Relaxed structures from a DFT study of a free-standing (001) film of 6 cation layers cut from anatase (I41/amd) TiO2; 2×2 cell, with 1 NH3 taken up on each face per 57 Å² cell

They can include metastable forms, forms that only their symmetry keeps from distorting, and reference structures, such as a clean host or a free molecule. Many lattices were held, and may come from another functional. Learned potentials proposed many of the starting structures, and made any amorphous part.

A film (6 H, 2 N, 48 O and 24 Ti atoms), relaxed in r2SCAN+rVV10:
80
Lattice="7.5494 0 0 0 7.5494 0 0 0 29.5" pbc="T T F"
H 3.775 1.643 7.016
O 3.775 0.613 7.096
O 3.775 3.042 7.266
H 0.821 1.927 7.408
H 6.724 1.927 7.409
N 7.547 1.921 8.018
O 3.771 5.685 8.239
O 0.001 5.687 8.37
Ti 3.774 3.925 8.678
Ti 3.774 7.379 8.656
Ti 7.549 3.929 8.944
Ti 7.548 7.441 8.924
O 1.88 0.124 9.184
O 5.668 0.12 9.184
O 1.869 3.706 9.213
O 5.679 3.711 9.213
O 3.774 0.069 10.757
O 3.774 3.67 10.805
O -0.001 3.875 10.798
O -0.001 7.452 10.774
Ti 1.944 0.019 11.166
Ti 5.605 0.017 11.168
Ti 1.943 3.758 11.176
Ti 5.606 3.76 11.177
O 1.806 1.885 11.59
O 5.742 1.885 11.585
O 1.96 5.665 11.555
O 5.588 5.665 11.561
O 1.902 0.004 13.149
O 5.646 0.004 13.152
O 1.886 3.772 13.164
O 5.662 3.773 13.164
Ti 1.889 5.664 13.534
Ti 5.659 5.663 13.543
Ti 1.88 1.887 13.578
Ti 5.668 1.888 13.575
O 7.548 5.674 13.935
O 0.001 1.876 13.984
O 3.772 1.889 13.967
O 3.774 5.66 13.954
O 5.661 1.891 15.546
O 1.885 5.675 15.516
O 5.663 5.663 15.534
O 1.887 1.879 15.565
Ti 0.006 5.665 15.923
Ti 3.767 5.664 15.925
Ti 3.777 1.889 15.957
Ti 7.547 1.889 15.966
O 3.774 3.779 16.337
O 7.548 3.78 16.336
O 3.788 7.548 16.349
O 7.534 7.548 16.351
O 3.847 1.887 17.94
O 7.474 1.887 17.945
O 0.08 5.667 17.911
O 3.693 5.667 17.915
Ti 3.829 3.792 18.323
Ti 7.492 3.794 18.325
Ti 3.83 7.535 18.332
Ti 7.491 7.534 18.334
O 1.886 0.1 18.726
O 1.886 3.676 18.702
O 5.661 3.883 18.696
O 5.661 7.483 18.742
O 0.016 3.844 20.287
O 3.756 3.84 20.287
O 0.005 7.427 20.316
O 3.767 7.431 20.316
Ti 1.887 0.11 20.576
Ti 1.886 3.622 20.556
Ti 5.661 0.171 20.843
Ti 5.661 3.625 20.822
O 1.885 1.864 21.131
O 5.664 1.865 21.261
N 1.888 5.629 21.481
H 1.065 5.623 22.091
H 2.711 5.623 22.091
O 5.66 4.507 22.235
O 5.661 6.936 22.404
H 5.66 5.906 22.484

A film (6 H, 2 N, 48 O and 24 Ti atoms), relaxed in r2SCAN+rVV10:
80
Lattice="7.5494 0 0 0 7.5494 0 0 0 29.8" pbc="T T F"
H 0 5.909 6.982
O 7.548 6.941 7.06
O 0.002 4.513 7.235
H 2.949 5.623 7.38
H 4.595 5.623 7.377
N 3.773 5.63 7.988
O 7.547 1.868 8.201
O 3.776 1.865 8.335
Ti 0 0.174 8.62
Ti 0.001 3.627 8.645
Ti 3.774 0.111 8.89
Ti 3.774 3.623 8.913
O 1.893 7.433 9.148
O 5.656 7.43 9.15
O 1.905 3.839 9.182
O 5.645 3.843 9.18
O 3.775 0.102 10.74
O 0 7.486 10.724
O 3.775 3.676 10.767
O 0.001 3.882 10.772
Ti 1.832 3.791 11.146
Ti 5.719 3.792 11.143
Ti 1.83 7.537 11.132
Ti 5.719 7.537 11.131
O 1.814 1.887 11.525
O 5.736 1.887 11.521
O 1.968 5.669 11.548
O 5.582 5.67 11.55
O 1.873 0.001 13.116
O 5.679 0.001 13.119
O 1.889 3.779 13.129
O 5.662 3.78 13.124
Ti 1.886 1.888 13.509
Ti 5.665 1.891 13.503
Ti 1.895 5.667 13.532
Ti 5.656 5.665 13.532
O 0.001 1.903 13.919
O 3.776 1.889 13.902
O 0 5.654 13.92
O 3.777 5.667 13.936
O 1.89 1.882 15.496
O 5.661 1.912 15.487
O 5.663 5.642 15.515
O 1.888 5.672 15.505
Ti 3.78 1.91 15.89
Ti 7.546 1.911 15.892
Ti 0.002 5.641 15.908
Ti 3.775 5.641 15.917
O 3.787 0.005 16.283
O 7.539 0.005 16.28
O 0.026 3.775 16.32
O 3.751 3.775 16.32
O 3.824 1.901 17.877
O 7.503 1.901 17.88
O 0.038 5.65 17.888
O 3.739 5.649 17.894
Ti 0.016 0.014 18.227
Ti 3.761 0.016 18.23
Ti 0.082 3.778 18.346
Ti 3.695 3.777 18.349
O 5.663 7.439 18.607
O 1.889 7.53 18.599
O 1.889 3.727 18.732
O 5.664 3.858 18.732
O 3.819 0.147 20.187
O 7.508 0.143 20.187
O 3.779 3.711 20.339
O 7.548 3.715 20.34
Ti 5.664 7.441 20.491
Ti 1.888 7.532 20.546
Ti 5.665 3.93 20.561
Ti 1.889 3.535 20.984
O 5.662 5.716 21.102
O 1.887 1.794 21.246
O 1.89 5.949 21.161
N 5.665 1.887 21.455
H 4.842 1.886 22.062
H 6.489 1.885 22.062
O 1.892 3.923 22.759
H 1.893 4.891 22.818

A film (6 H, 2 N, 48 O and 24 Ti atoms), relaxed in r2SCAN+rVV10:
80
Lattice="7.5494 0 0 0 7.5494 0 0 0 29.4" pbc="T T F"
H 0.001 5.406 6.988
O 0 4.375 7.062
O 0.002 6.804 7.254
H 2.952 5.704 7.386
H 4.598 5.704 7.385
N 3.775 5.697 7.996
O 0.001 1.904 8.215
O 3.776 1.91 8.347
Ti 0.001 3.6 8.627
Ti 0.002 0.145 8.661
Ti 3.775 0.153 8.926
Ti 3.775 3.665 8.898
O 1.894 3.894 9.157
O 5.657 3.894 9.157
O 1.906 7.483 9.196
O 5.645 7.483 9.196
O 3.776 3.678 10.747
O 0.001 3.842 10.731
O 3.776 0.102 10.781
O 0.002 7.447 10.788
Ti 1.832 3.791 11.143
Ti 5.721 3.791 11.141
Ti 1.833 7.538 11.161
Ti 5.719 7.537 11.158
O 1.815 1.892 11.539
O 5.737 1.892 11.537
O 1.968 5.659 11.564
O 5.584 5.658 11.564
O 1.891 0 13.144
O 5.664 0 13.142
O 1.875 3.778 13.129
O 5.68 3.778 13.129
Ti 1.888 1.891 13.525
Ti 5.667 1.89 13.52
Ti 1.897 5.661 13.548
Ti 5.658 5.662 13.546
O 0.002 1.883 13.937
O 3.778 1.897 13.918
O 0.002 5.668 13.935
O 3.779 5.654 13.95
O 1.892 1.895 15.509
O 5.663 1.88 15.509
O 1.89 5.659 15.522
O 5.665 5.673 15.527
Ti 0 1.886 15.909
Ti 3.78 1.887 15.907
Ti 0.002 5.668 15.92
Ti 3.779 5.668 15.929
O 0.018 0.004 16.322
O 3.762 0.004 16.321
O 0.001 3.774 16.307
O 3.78 3.774 16.31
O 0 1.885 17.898
O 3.785 1.885 17.894
O 0.021 5.672 17.899
O 3.763 5.672 17.904
Ti 0.066 0.002 18.312
Ti 3.717 0.003 18.313
Ti 0.054 3.775 18.287
Ti 3.729 3.773 18.289
O 1.892 0.003 18.733
O 1.892 3.843 18.676
O 5.666 3.859 18.657
O 5.667 7.496 18.702
O 3.81 3.618 20.237
O 7.523 3.624 20.237
O 3.787 0.032 20.299
O 7.547 0.026 20.3
Ti 5.667 3.864 20.521
Ti 5.667 7.383 20.548
Ti 1.892 3.566 20.755
Ti 1.892 0.22 20.861
O 5.664 5.613 21.082
O 1.888 1.877 21.418
N 5.669 1.844 21.463
H 4.849 1.85 22.075
H 6.491 1.85 22.073
O 1.894 4.585 22.064
H 1.895 5.923 22.412
O 1.895 6.964 22.4
